Relaxed point defects in Mg3Si2Te6 (P-31c)

Each is one defect in a periodic cell, named by the atoms that it adds and removes. Nearby atoms may have rearranged, and its site needn't be the most stable one. Unless it was free, the lattice is the bulk crystal's, which may come from another functional.

Mg in place of one Si atom (Mg19Si11Te36, charge -2), loosely relaxed in r2SCAN:
66
Lattice="10.6899 6.1718 0 0 12.3436 0 0 0 14.6645" pbc="T T T"
Mg 7.223 8.203 0.064
Mg 3.506 14.331 0.052
Mg 10.656 14.489 0.058
Si 7.121 12.346 1.097
Si 3.564 6.18 1.212
Mg 0.009 0.016 1.704
Te 5.95 10.222 1.739
Te 9.547 12.365 1.741
Te 5.878 14.426 1.748
Te 2.338 4.08 1.861
Te 5.99 6.12 1.875
Te 2.354 8.274 1.897
Te 9.406 8.495 1.913
Te 2.655 12.276 1.893
Te 9.332 16.262 1.9
Mg 3.686 10.315 3.577
Mg 10.607 10.372 3.578
Mg 7.105 16.326 3.58
Te 1.159 2.129 5.539
Te 4.824 4.078 5.522
Te 8.269 6.134 5.504
Te 1.13 6.157 5.509
Te 4.75 8.295 5.532
Te 1.279 10.278 5.521
Te 8.374 10.287 5.548
Te 4.729 12.324 5.534
Te 8.298 14.444 5.557
Si 3.561 6.162 6.153
Si 10.686 18.508 6.191
Si 7.125 12.339 6.253
Mg 7.149 8.207 7.287
Mg 0.012 8.256 7.287
Mg 3.538 14.384 7.293
Mg 3.571 10.308 7.403
Mg 10.675 10.288 7.406
Mg 7.138 16.455 7.402
Si 0.003 0.008 8.521
Si 3.566 6.181 8.486
Si 7.13 12.353 8.574
Te 2.379 4.067 9.157
Te 5.981 6.182 9.177
Te 9.428 8.249 9.185
Te 2.32 8.255 9.165
Te 5.955 10.206 9.177
Te 2.42 12.362 9.202
Te 9.565 12.38 9.199
Te 5.851 14.431 9.186
Te 9.517 16.395 9.169
Mg 3.528 2.103 11.091
Mg 0.043 8.239 11.09
Mg 7.105 8.183 11.096
Te 1.179 10.228 12.844
Te 8.358 10.247 12.751
Te 4.696 12.348 12.764
Te 8.321 14.442 12.774
Te 1.235 2.078 12.851
Te 4.771 4.076 12.865
Te 1.138 6.205 12.883
Te 8.269 6.209 12.851
Te 4.788 8.27 12.899
Si 7.12 12.328 13.428
Si 3.562 6.17 13.542
Si 10.688 18.505 13.749
Mg 7.184 16.471 14.648
Mg 10.678 10.223 14.653
Mg 3.508 10.314 14.652

Mg in place of one Si atom (Mg19Si11Te36, charge +1, atomic moments summing to 0.6 μB), relaxed in r2SCAN:
66
Lattice="10.6899 6.1718 0 0 12.3436 0 0 0 14.6645" pbc="T T T"
Mg 3.723 10.285 0.045
Mg 10.654 10.33 0.018
Mg 3.556 14.377 0.069
Mg 10.648 14.386 0.101
Mg 7.223 8.272 0.162
Si 3.555 6.186 1.187
Si 7.13 12.347 1.186
Te 2.309 4.08 1.818
Te 5.996 6.104 1.817
Te 9.602 8.249 1.755
Te 2.361 8.312 1.833
Te 2.51 12.222 1.806
Te 9.313 16.344 1.755
Te 6.026 10.207 1.893
Te 9.54 12.361 1.887
Te 5.822 14.376 1.911
Mg 0.025 12.246 3.051
Mg 10.518 10.197 3.586
Mg 3.688 10.389 3.609
Mg 7.144 16.379 3.646
Te 8.304 6.206 5.42
Te 1.183 10.298 5.393
Te 1.194 2.092 5.479
Te 4.817 4.094 5.498
Te 1.125 6.144 5.452
Te 4.733 8.293 5.481
Te 8.353 10.265 5.547
Te 4.708 12.348 5.535
Te 8.305 14.455 5.551
Si 3.54 6.168 6.134
Si 10.687 6.18 6.236
Si 7.12 12.343 6.218
Mg 3.585 2.076 7.294
Mg 7.088 8.255 7.275
Mg 3.591 10.283 7.343
Mg 10.687 14.35 7.264
Mg 7.106 4.119 7.369
Mg -0.001 4.15 7.357
Si 3.561 6.189 8.472
Si 7.131 12.36 8.545
Si 0.001 0.01 8.561
Te 2.371 4.065 9.141
Te 5.991 6.208 9.139
Te 2.304 8.278 9.118
Te 9.502 16.391 9.139
Te 9.431 8.268 9.156
Te 5.918 10.248 9.178
Te 2.435 12.342 9.166
Te 9.553 12.341 9.208
Te 5.893 14.449 9.19
Mg 7.099 8.289 10.984
Mg 3.604 14.386 10.971
Mg 10.673 14.384 10.986
Te 1.222 2.117 12.779
Te 4.734 4.053 12.847
Te 8.257 6.226 12.835
Te 8.336 10.245 12.847
Te 4.71 12.37 12.849
Te 1.126 6.239 12.865
Te 4.831 8.251 12.886
Te 1.232 10.265 12.858
Te 8.346 14.447 12.851
Si 0.003 0.017 13.006
Si 3.557 6.174 13.519
Si 7.132 12.345 13.516
Mg 7.061 4.079 14.633

Mg in place of one Si atom (Mg19Si11Te36, charge -1, atomic moments summing to 0.5 μB), loosely relaxed in r2SCAN:
66
Lattice="10.6899 6.1718 0 0 12.3436 0 0 0 14.6645" pbc="T T T"
Mg 10.656 10.28 0.01
Mg 7.136 16.428 0.01
Mg 7.175 8.244 0.092
Mg 3.557 14.354 0.066
Mg 10.65 14.438 0.082
Si 7.127 12.35 1.133
Si 3.562 6.178 1.205
Mg 10.687 6.188 1.732
Te 2.333 4.078 1.848
Te 5.956 10.233 1.801
Te 2.627 12.263 1.815
Te 9.545 12.373 1.797
Te 5.873 14.414 1.81
Te 9.333 16.277 1.849
Te 5.989 6.125 1.858
Te 2.364 8.287 1.864
Te 9.414 8.481 1.867
Mg 3.644 10.339 3.601
Mg 10.61 10.336 3.606
Mg 7.134 16.356 3.606
Te 1.165 2.128 5.533
Te 4.822 4.084 5.521
Te 8.272 6.14 5.498
Te 1.135 6.152 5.511
Te 4.743 8.294 5.53
Te 1.274 10.274 5.514
Te 8.368 10.278 5.544
Te 4.716 12.327 5.533
Te 8.305 14.444 5.555
Si 3.562 6.162 6.172
Si 0 12.336 6.188
Si 7.121 12.338 6.234
Mg 3.549 2.049 7.292
Mg 0.01 8.24 7.288
Mg 7.137 8.215 7.284
Mg 3.569 10.3 7.398
Mg 10.677 10.291 7.396
Mg 7.136 16.46 7.391
Si 0.005 0.007 8.52
Si 3.567 6.177 8.511
Si 7.13 12.353 8.56
Te 2.375 4.057 9.169
Te 5.99 6.185 9.186
Te 9.431 8.25 9.18
Te 2.313 8.255 9.177
Te 5.947 10.216 9.175
Te 2.423 12.361 9.198
Te 9.56 12.366 9.2
Te 5.865 14.434 9.184
Te 9.512 16.397 9.168
Mg 3.562 2.072 11.048
Mg 0.005 8.222 11.049
Mg 7.118 8.215 11.052
Te 8.343 10.244 12.785
Te 4.707 12.352 12.785
Te 8.327 14.443 12.799
Te 1.225 2.091 12.866
Te 4.767 4.061 12.858
Te 1.133 6.21 12.879
Te 8.272 6.213 12.898
Te 4.795 8.252 12.88
Te 1.203 10.229 12.859
Si 3.559 6.159 13.536
Si 7.124 12.334 13.462
Si 0.017 12.334 13.555
Mg 3.585 10.293 14.657

Mg in place of one Te atom (Mg19Si12Te35, charge +2), relaxed in r2SCAN:
66
Lattice="10.6899 6.1718 0 0 12.3436 0 0 0 14.6645" pbc="T T T"
Mg 7.161 8.23 0.015
Mg 10.613 14.498 0.067
Si 3.634 6.186 1.136
Si 6.995 12.336 1.172
Si 0.399 12.517 1.435
Te 5.751 10.235 1.74
Te 2.27 4.101 1.771
Te 6.039 6.119 1.822
Te 2.36 8.27 1.82
Te 9.519 8.334 1.811
Te 9.413 12.403 1.845
Te 9.569 16.553 1.847
Te 5.601 14.335 1.932
Mg 2.856 13.73 3.11
Mg 10.502 10.34 3.615
Mg 7.188 16.427 3.622
Mg 3.738 9.883 3.787
Te 1.199 2.007 5.383
Te 1.261 10.151 5.406
Te 4.616 12.213 5.404
Te 8.287 14.403 5.448
Te 4.782 3.976 5.463
Te 1.116 6.104 5.458
Te 8.271 6.111 5.46
Te 8.306 10.191 5.471
Te 4.816 8.099 5.585
Si 0.008 12.212 6.096
Si 7.084 12.295 6.088
Si 3.527 6.026 6.177
Mg 7.165 8.132 7.325
Mg 3.533 14.345 7.312
Mg 10.669 14.324 7.265
Mg 7.124 16.393 7.342
Mg 3.509 10.136 7.387
Mg 10.617 10.377 7.387
Si 0.035 12.29 8.436
Si 7.062 12.299 8.437
Si 3.563 6.086 8.511
Te 2.309 3.999 9.137
Te 2.285 8.16 9.146
Te 9.5 8.216 9.093
Te 5.917 10.166 9.114
Te 2.44 12.27 9.126
Te 5.854 14.382 9.129
Te 9.517 16.357 9.099
Te 5.999 6.086 9.162
Te 9.47 12.346 9.161
Mg 7.207 8.194 10.933
Mg 3.521 14.362 10.94
Mg 10.661 14.42 11.008
Te 4.876 4.159 12.67
Te 4.852 8.177 12.74
Te 1.231 2.182 12.814
Te 8.244 10.288 12.81
Te 1.095 6.271 12.886
Te 8.461 6.306 12.892
Te 1.191 10.28 12.889
Te 4.586 12.391 12.875
Te 8.271 14.472 12.87
Si 3.553 6.151 13.453
Si 7.027 12.373 13.5
Si 0.168 12.428 13.738
Mg 3.642 2.332 14.402
Mg 3.632 10.06 14.393
Mg 7.25 4.319 14.536
Mg 10.563 10.339 14.577

Mg in place of one Te atom (Mg19Si12Te35, charge +4), relaxed in r2SCAN:
66
Lattice="10.6899 6.1718 0 0 12.3436 0 0 0 14.6645" pbc="T T T"
Mg 6.976 8.325 0.072
Si 9.82 6.209 0.652
Si 3.58 6.133 1.126
Si 7.036 12.287 1.177
Te 2.322 3.997 1.833
Te 5.993 6.085 1.771
Te 2.346 8.247 1.785
Te 9.354 8.338 1.779
Te 5.661 10.289 1.804
Te 9.462 12.288 1.835
Te 5.792 14.411 1.84
Te 9.473 16.401 1.813
Mg 7.195 4.16 3.666
Mg 10.615 10.375 3.727
Mg 3.693 2.236 3.845
Mg 3.659 9.94 3.834
Te 1.222 2.086 5.422
Te 1.268 10.192 5.444
Te 4.673 12.313 5.402
Te 1.137 6.184 5.46
Te 8.321 6.159 5.478
Te 8.326 10.222 5.453
Te 8.343 14.453 5.452
Te 4.88 4.084 5.565
Te 4.84 8.163 5.583
Si 0.048 12.268 6.126
Si 7.139 12.347 6.091
Si 3.519 6.132 6.205
Mg 0.002 8.194 7.328
Mg 7.2 8.182 7.336
Mg 3.493 10.148 7.415
Mg 10.665 10.351 7.368
Mg 3.578 14.353 7.418
Mg 7.277 16.42 7.416
Si 7.096 12.329 8.435
Si 3.579 6.114 8.539
Si 0.053 12.336 8.472
Te 2.329 4.025 9.15
Te 5.899 10.221 9.083
Te 9.506 12.317 9.14
Te 6.024 6.108 9.165
Te 2.324 8.18 9.207
Te 9.506 8.242 9.155
Te 2.462 12.276 9.154
Te 5.929 14.417 9.156
Te 9.547 16.406 9.177
Mg 7.095 8.248 10.854
Mg 10.638 14.291 10.946
Mg 3.569 14.35 10.905
Te 4.845 4.098 12.639
Te 4.82 8.113 12.738
Te 1.243 2.136 12.777
Te 1.085 6.134 12.84
Te 1.269 10.109 12.767
Te 8.188 10.202 12.794
Te 8.279 14.389 12.833
Te 8.392 6.163 12.929
Te 4.582 12.357 12.892
Si 0.246 12.277 13.334
Si 3.525 6.077 13.445
Si 7.025 12.311 13.499
Mg 3.666 2.267 14.426
Mg 3.659 10.019 14.397
Mg 10.503 10.256 14.54
Mg 7.064 16.391 14.579
Mg 10.626 14.333 14.655

Mg in place of one Te atom (Mg19Si12Te35, charge -2), loosely relaxed in r2SCAN:
66
Lattice="10.6899 6.1718 0 0 12.3436 0 0 0 14.6645" pbc="T T T"
Mg 10.677 14.487 0.054
Mg 3.476 10.644 0.189
Si 7.122 12.343 1.09
Si 3.524 6.159 1.212
Si 0.167 0.171 1.488
Te 9.344 8.401 1.738
Te 5.944 10.23 1.73
Te 2.312 3.938 1.787
Te 2.337 8.321 1.848
Te 9.546 12.371 1.771
Te 5.85 14.385 1.799
Te 9.413 16.479 1.764
Te 5.956 6.124 1.85
Mg 2.563 12.661 2.523
Mg 10.593 10.253 3.542
Mg 3.605 10.207 3.587
Mg 7.177 16.374 3.574
Te 4.76 12.286 5.333
Te 1.195 1.998 5.37
Te 4.841 4.056 5.491
Te 1.138 6.103 5.485
Te 8.261 6.117 5.471
Te 4.757 8.248 5.491
Te 1.203 10.153 5.533
Te 8.4 10.276 5.52
Te 8.353 14.452 5.55
Si 3.561 6.127 6.146
Si 10.681 18.417 6.142
Si 7.145 12.358 6.227
Mg 7.147 8.2 7.243
Mg 3.599 14.303 7.17
Mg 3.573 10.293 7.297
Mg 10.685 14.386 7.348
Mg 0.002 4.103 7.357
Mg 7.149 16.438 7.383
Si 3.572 6.147 8.481
Si 0.007 12.331 8.472
Si 7.196 12.339 8.539
Te 2.404 3.99 9.078
Te 9.425 8.232 9.113
Te 5.964 10.203 9.098
Te 2.442 12.345 9.116
Te 5.868 14.404 9.135
Te 5.992 6.167 9.165
Te 2.353 8.239 9.161
Te 9.499 16.416 9.212
Te 9.617 12.354 9.253
Mg 3.559 2.061 11.019
Mg 7.056 8.199 11.07
Mg 0.067 8.301 11.081
Te 1.117 2.103 12.707
Te 8.354 10.274 12.714
Te 4.752 12.301 12.662
Te 8.354 14.481 12.793
Te 4.74 4.04 12.853
Te 1.144 6.232 12.86
Te 8.282 6.221 12.88
Te 4.741 8.284 12.879
Te 1.22 10.319 12.95
Si 7.139 12.355 13.417
Si 3.567 6.162 13.54
Si 0.016 0.064 13.773
Mg 3.403 14.207 14.54
Mg 7.12 4.163 14.6
Mg 7.095 8.229 14.637
Mg 10.666 10.265 14.578

Mg in place of one Te atom (Mg19Si12Te35, charge +1, atomic moments summing to 0.3 μB), relaxed in r2SCAN:
66
Lattice="10.6899 6.1718 0 0 12.3436 0 0 0 14.6645" pbc="T T T"
Mg 10.623 14.48 0.047
Si 3.557 6.214 1.126
Si 7.102 12.386 1.116
Si 0.098 0.097 1.389
Te 5.914 10.248 1.678
Te 2.298 4.108 1.778
Te 5.969 6.155 1.793
Te 2.374 8.351 1.818
Te 9.4 8.355 1.79
Te 9.512 12.384 1.809
Te 5.796 14.417 1.844
Te 9.381 16.48 1.794
Mg 1.968 12.376 3.28
Mg 3.898 10.057 3.636
Mg 10.58 10.3 3.595
Mg 7.123 16.442 3.615
Te 1.243 1.978 5.323
Te 1.228 10.236 5.41
Te 4.774 12.247 5.44
Te 4.813 4.02 5.469
Te 1.144 6.132 5.454
Te 8.255 6.149 5.477
Te 4.808 8.199 5.54
Te 8.4 10.231 5.522
Te 8.342 14.446 5.504
Si 3.565 6.093 6.142
Si 7.18 12.33 6.188
Si 10.661 18.446 6.159
Mg 3.604 14.328 7.248
Mg 7.169 8.188 7.316
Mg 3.596 10.236 7.334
Mg 10.669 14.335 7.292
Mg 10.66 10.417 7.403
Mg 7.125 16.427 7.358
Si 3.576 6.137 8.474
Si 0.034 12.329 8.489
Si 7.136 12.33 8.517
Te 2.365 4.006 9.078
Te 2.313 8.226 9.098
Te 9.51 8.258 9.129
Te 5.952 10.199 9.143
Te 2.457 12.307 9.126
Te 9.52 16.392 9.136
Te 6.002 6.137 9.156
Te 9.544 12.372 9.231
Te 5.866 14.4 9.154
Mg 3.509 2.026 10.969
Mg 7.211 8.194 10.965
Mg 0.031 8.299 11.019
Te 4.8 4.155 12.672
Te 4.81 8.223 12.708
Te 1.097 6.268 12.833
Te 8.301 10.285 12.761
Te 8.297 14.479 12.796
Te 1.241 2.133 12.891
Te 8.368 6.227 12.863
Te 1.209 10.285 12.914
Te 4.614 12.421 12.916
Si 3.533 6.188 13.448
Si 7.09 12.373 13.45
Si 0.068 0.048 13.702
Mg 3.664 2.323 14.537
Mg 3.681 10.106 14.468
Mg 7.097 4.157 14.596
Mg 7.139 8.217 14.614
Mg 10.614 10.332 14.599

Mg in place of one Te atom (Mg19Si12Te35, charge +3, atomic moments summing to 0.4 μB), loosely relaxed in r2SCAN:
66
Lattice="10.6899 6.1718 0 0 12.3436 0 0 0 14.6645" pbc="T T T"
Si 9.58 6.173 0.792
Si 3.638 6.147 1.141
Si 7.042 12.281 1.174
Te 5.7 10.248 1.747
Te 2.342 4.041 1.847
Te 6.069 6.096 1.761
Te 2.377 8.245 1.8
Te 9.445 8.411 1.847
Te 9.468 12.314 1.827
Te 5.79 14.406 1.836
Te 9.57 16.299 1.929
Mg 7.233 16.447 3.616
Mg 10.593 10.378 3.7
Mg 3.691 2.233 3.828
Mg 3.718 9.937 3.789
Te 1.234 2.079 5.423
Te 1.119 6.177 5.448
Te 1.3 10.194 5.434
Te 4.677 12.298 5.41
Te 4.883 4.085 5.548
Te 8.326 6.13 5.467
Te 8.316 10.226 5.464
Te 8.329 14.446 5.482
Te 4.837 8.158 5.585
Si 0.056 12.257 6.112
Si 7.135 12.34 6.123
Si 3.506 6.122 6.186
Mg 0.005 8.194 7.315
Mg 7.2 8.16 7.321
Mg 3.502 10.155 7.418
Mg 10.648 10.357 7.364
Mg 3.558 14.345 7.413
Mg 7.258 16.412 7.428
Si 3.569 6.108 8.517
Si 0.056 12.326 8.455
Si 7.087 12.326 8.464
Te 2.318 4.024 9.14
Te 6.002 6.098 9.149
Te 9.521 8.247 9.108
Te 5.907 10.202 9.095
Te 9.56 16.386 9.147
Te 2.316 8.177 9.19
Te 2.456 12.278 9.166
Te 9.503 12.338 9.155
Te 5.892 14.409 9.167
Mg 7.137 8.226 10.856
Mg 10.666 14.332 10.998
Mg 3.512 14.365 10.955
Te 8.292 6.163 12.575
Te 4.82 4.091 12.678
Te 4.814 8.14 12.721
Te 1.188 10.185 12.838
Te 8.224 10.226 12.779
Te 8.276 14.403 12.835
Te 1.214 2.086 12.877
Te 1.099 6.147 12.858
Te 4.581 12.369 12.898
Si 10.687 18.478 13.425
Si 3.543 6.105 13.459
Si 7.031 12.316 13.498
Mg 3.637 10.03 14.38
Mg 3.649 2.266 14.466
Mg 7.18 4.176 14.53
Mg 7.129 8.205 14.643
Mg 10.531 10.259 14.554
Mg 10.63 14.356 14.655

Mg in place of one Te atom (Mg19Si12Te35, charge -1, atomic moments summing to 0.3 μB), relaxed in r2SCAN:
66
Lattice="10.6899 6.1718 0 0 12.3436 0 0 0 14.6645" pbc="T T T"
Mg 10.668 14.483 0.068
Mg 3.52 10.476 0.21
Si 7.12 12.344 1.105
Si 3.519 6.159 1.183
Si 0.082 0.15 1.439
Te 9.315 8.385 1.75
Te 2.314 3.97 1.793
Te 5.947 6.11 1.806
Te 5.992 10.207 1.756
Te 9.537 12.378 1.798
Te 5.839 14.395 1.807
Te 9.389 16.473 1.782
Te 2.34 8.29 1.881
Mg 2.441 12.586 2.558
Mg 3.708 10.195 3.575
Mg 10.578 10.246 3.561
Mg 7.148 16.418 3.596
Te 1.243 1.957 5.292
Te 4.776 12.285 5.417
Te 4.84 4.046 5.491
Te 1.143 6.1 5.473
Te 8.271 6.121 5.474
Te 4.768 8.238 5.506
Te 1.239 10.163 5.497
Te 8.395 10.248 5.515
Te 8.342 14.446 5.515
Si 3.565 6.117 6.144
Si 0.01 12.244 6.12
Si 7.165 12.342 6.207
Mg 3.592 14.324 7.207
Mg 0.005 8.209 7.301
Mg 7.15 8.184 7.27
Mg 3.577 10.272 7.324
Mg 0.001 4.126 7.352
Mg 7.154 16.431 7.377
Si 3.569 6.147 8.479
Si 0.023 12.334 8.454
Si 7.177 12.339 8.527
Te 2.388 3.995 9.077
Te 9.46 8.238 9.112
Te 5.961 10.207 9.115
Te 2.447 12.335 9.125
Te 5.99 6.159 9.164
Te 2.338 8.236 9.153
Te 9.594 12.364 9.212
Te 5.871 14.4 9.151
Te 9.521 16.407 9.174
Mg 3.525 2.036 11.001
Mg 7.067 8.212 11.035
Mg 0.053 8.302 11.069
Te 8.332 10.275 12.714
Te 1.181 2.117 12.814
Te 4.766 4.107 12.761
Te 8.306 6.226 12.843
Te 4.679 12.363 12.823
Te 8.331 14.471 12.8
Te 1.118 6.24 12.861
Te 4.728 8.312 12.865
Te 1.213 10.306 12.974
Si 7.119 12.35 13.435
Si 3.545 6.188 13.511
Si 0.009 0.06 13.743
Mg 3.567 2.099 14.55
Mg 7.121 4.155 14.585
Mg 7.092 8.223 14.601
Mg 10.626 10.284 14.601

Si in place of one Mg atom (Mg17Si13Te36, charge +2), relaxed in r2SCAN:
66
Lattice="10.6899 6.1718 0 0 12.3436 0 0 0 14.6645" pbc="T T T"
Mg 7.015 8.194 0.023
Mg 0.035 8.337 0.017
Mg 3.659 14.325 0.022
Si 0.041 0.025 1.15
Si 3.521 6.2 1.157
Si 7.124 12.299 1.16
Te 2.185 4.08 1.682
Te 9.57 8.402 1.698
Te 9.629 12.162 1.684
Te 5.939 6.08 1.847
Te 2.337 8.299 1.843
Te 5.889 10.218 1.817
Te 2.462 12.302 1.804
Te 9.44 16.499 1.837
Te 6.004 14.423 1.874
Mg 3.572 10.29 3.733
Mg 0.002 4.106 3.802
Mg 7.135 4.122 3.766
Te 1.221 2.104 5.514
Te 4.77 4.077 5.485
Te 1.132 6.187 5.491
Te 8.285 6.219 5.455
Te 4.749 8.289 5.545
Te 8.35 10.247 5.504
Te 1.262 10.261 5.536
Te 4.702 12.336 5.522
Te 8.35 14.428 5.494
Si 3.551 6.168 6.176
Si 0.009 12.344 6.172
Si 7.126 12.334 6.177
Mg 7.124 4.125 7.315
Mg 7.123 8.213 7.31
Mg 3.582 14.398 7.319
Mg 10.688 14.41 7.313
Mg 3.565 10.297 7.423
Mg 10.689 10.292 7.367
Si 0.007 0.031 8.509
Si 3.542 6.176 8.512
Si 7.15 12.34 8.513
Te 5.94 14.445 9.147
Te 9.459 16.446 9.127
Te 2.36 4.056 9.161
Te 5.972 6.132 9.151
Te 2.303 8.252 9.211
Te 9.446 8.275 9.17
Te 5.956 10.227 9.199
Te 9.566 12.349 9.184
Te 2.418 12.37 9.233
Mg 3.661 2.113 10.909
Mg 7.117 8.119 10.908
Mg 10.589 14.467 10.915
Te 4.779 4.02 12.843
Te 4.706 8.239 12.775
Te 1.224 10.298 12.756
Te 4.766 12.319 12.776
Te 1.156 2.177 12.889
Te 1.086 6.1 12.893
Te 8.215 6.22 12.851
Te 8.444 10.241 12.878
Te 8.381 14.471 12.865
Si 3.553 6.112 13.496
Si 10.643 6.186 13.488
Si 7.178 12.361 13.499
Mg 7.118 4.115 14.64
Mg 3.56 10.271 14.612
Si 10.688 10.276 14.599

Si in place of one Mg atom (Mg17Si13Te36, charge -2), loosely relaxed in r2SCAN:
66
Lattice="10.6899 6.1718 0 0 12.3436 0 0 0 14.6645" pbc="T T T"
Mg 3.513 2.142 0.108
Mg 0.001 4.122 0.072
Mg 0.054 8.148 0.07
Si 0.016 12.278 1.136
Si 3.701 6.104 1.226
Si 7.16 12.417 1.176
Te 6.201 6.265 1.712
Te 2.479 8.313 1.745
Te 5.918 10.306 1.791
Te 2.437 12.288 1.802
Te 5.909 14.511 1.847
Te 9.514 16.337 1.787
Te 9.332 8.097 1.909
Te 9.552 12.29 1.89
Te 2.186 3.941 1.986
Si 0.061 3.54 3.428
Mg 7.17 4.2 3.596
Mg 3.536 10.249 3.608
Te 1.135 6.117 5.41
Te 4.819 4.13 5.472
Te 8.252 6.143 5.529
Te 4.728 8.309 5.524
Te 1.248 10.223 5.514
Te 8.28 10.283 5.496
Te 4.641 12.338 5.501
Te 8.256 14.463 5.535
Te 1.156 2.039 5.551
Si 3.51 6.188 6.15
Si 7.059 12.33 6.2
Si 10.667 18.447 6.2
Mg 0.011 8.146 7.218
Mg 3.587 2.076 7.273
Mg 7.082 8.334 7.296
Mg 10.631 10.313 7.253
Mg 7.104 4.13 7.378
Mg 3.551 10.301 7.397
Si 3.561 6.183 8.476
Si 7.076 12.393 8.523
Si 10.674 18.5 8.526
Te 2.344 4.062 9.09
Te 5.99 6.223 9.134
Te 2.288 8.245 9.147
Te 9.44 8.271 9.142
Te 9.51 16.354 9.141
Te 5.881 10.303 9.25
Te 9.52 12.345 9.152
Te 2.406 12.374 9.203
Te 5.844 14.486 9.192
Mg 3.523 2.128 11.024
Mg 0.017 8.17 11.023
Mg 7.181 8.253 10.978
Te 8.309 6.164 12.731
Te 4.833 8.335 12.674
Te 4.758 4.094 12.823
Te 1.239 10.217 12.773
Te 8.39 10.285 12.84
Te 8.375 14.443 12.825
Te 1.194 2.105 12.867
Te 1.209 6.194 12.868
Te 4.696 12.46 12.875
Si 0.015 12.301 13.468
Si 7.132 12.375 13.512
Si 3.658 6.246 13.563
Mg 7.147 4.138 14.597
Mg 7.095 8.287 14.558
Mg 3.609 10.282 14.575

Si in place of one Mg atom (Mg17Si13Te36, charge -4), loosely relaxed in r2SCAN:
66
Lattice="10.6899 6.1718 0 0 12.3436 0 0 0 14.6645" pbc="T T T"
Mg 3.371 2.058 0.118
Si 7.079 12.417 1.134
Si 10.427 6.067 1.538
Te 6.577 6.257 1.714
Te 9.32 8.57 1.749
Te 2.378 12.275 1.709
Te 9.481 15.936 1.653
Te 2.031 4.046 1.786
Si 3.837 6.104 1.845
Te 2.459 8.35 1.801
Te 5.878 10.3 1.756
Te 9.497 12.536 1.858
Te 5.78 14.444 1.883
Si 10.464 10.353 3.132
Mg 7.315 16.444 3.435
Mg 3.502 10.369 3.512
Te 1.168 2.096 5.442
Te 1.189 6.157 5.445
Te 4.857 4.141 5.471
Te 8.326 6.094 5.488
Te 4.759 8.318 5.519
Te 1.282 10.255 5.518
Te 8.314 10.269 5.483
Te 4.684 12.332 5.502
Te 8.277 14.445 5.551
Si 3.57 6.197 6.164
Si 0.052 12.345 6.187
Si 7.096 12.31 6.214
Mg 3.501 2.071 7.197
Mg 0.066 8.18 7.232
Mg 7.132 8.251 7.236
Mg 10.688 10.285 7.198
Mg 3.566 10.311 7.382
Mg 7.135 16.459 7.363
Si 3.599 6.186 8.495
Si 0.004 12.327 8.511
Si 7.116 12.374 8.542
Te 2.384 4.059 9.121
Te 9.428 8.259 9.113
Te 9.574 12.348 9.142
Te 5.811 14.447 9.148
Te 9.539 16.337 9.128
Te 6.024 6.197 9.179
Te 2.347 8.256 9.199
Te 5.939 10.23 9.186
Te 2.421 12.384 9.192
Mg 3.509 2.122 11.112
Mg 0.058 8.16 11.092
Mg 7.129 8.198 11.062
Te 8.331 6.148 12.724
Te 8.337 10.332 12.714
Te 8.272 14.441 12.661
Te 1.19 10.255 12.793
Te 4.666 12.364 12.767
Te 1.138 2.005 12.852
Te 1.304 6.154 12.942
Te 4.793 8.183 12.915
Te 4.696 4.043 13.03
Si 7.078 12.394 13.453
Si 10.628 18.448 13.792
Si 3.667 6.141 14.059
Mg 0.209 8.17 14.604
Mg 7.161 8.315 14.578
Mg 3.529 10.276 14.59
Mg 10.632 10.3 14.565
Mg 7.189 16.43 14.609

Si in place of one Mg atom (Mg17Si13Te36, charge +1, atomic moments summing to 0.6 μB), relaxed in r2SCAN:
66
Lattice="10.6899 6.1718 0 0 12.3436 0 0 0 14.6645" pbc="T T T"
Mg 7.067 8.206 0.026
Mg 0.021 8.294 0.033
Mg 3.61 14.361 0.022
Si 0.032 0.019 1.142
Si 3.538 6.196 1.158
Si 7.123 12.319 1.157
Te 2.245 4.088 1.738
Te 9.542 8.355 1.74
Te 9.598 12.226 1.745
Te 5.963 6.101 1.836
Te 2.353 8.298 1.844
Te 5.892 10.233 1.821
Te 2.453 12.298 1.807
Te 9.453 16.472 1.832
Te 5.971 14.439 1.851
Mg -0.001 4.108 3.747
Mg 3.572 10.29 3.7
Mg 7.134 16.461 3.716
Te 1.205 2.109 5.514
Te 4.791 4.082 5.491
Te 1.132 6.173 5.493
Te 8.274 6.193 5.47
Te 4.748 8.289 5.534
Te 1.259 10.263 5.524
Te 8.361 10.253 5.505
Te 4.701 12.337 5.508
Te 8.34 14.441 5.497
Si 3.555 6.166 6.168
Si 0.002 12.341 6.17
Si 7.124 12.338 6.168
Mg 7.13 4.124 7.339
Mg 0.004 8.235 7.305
Mg 7.122 8.22 7.303
Mg 3.572 14.397 7.308
Mg -0.001 4.119 7.373
Mg 3.566 10.295 7.406
Si 0.006 0.019 8.506
Si 3.556 6.177 8.504
Si 7.141 12.347 8.503
Te 5.908 14.438 9.147
Te 9.481 16.422 9.14
Te 2.368 4.059 9.157
Te 5.983 6.158 9.159
Te 2.314 8.253 9.188
Te 9.443 8.264 9.165
Te 5.948 10.232 9.175
Te 2.422 12.362 9.207
Te 9.56 12.354 9.176
Mg 3.612 2.09 10.959
Mg 7.122 8.17 10.958
Mg 10.636 14.43 10.96
Te 4.769 4.047 12.83
Te 8.243 6.203 12.837
Te 4.761 8.245 12.801
Te 1.21 10.254 12.781
Te 4.729 12.347 12.799
Te 1.192 2.137 12.861
Te 1.098 6.174 12.888
Te 8.373 10.213 12.868
Te 8.366 14.441 12.854
Si 3.549 6.141 13.494
Si 10.673 6.175 13.478
Si 7.149 12.337 13.494
Mg 3.564 10.271 14.605
Si 10.688 10.283 14.631
Mg 7.124 16.455 14.629
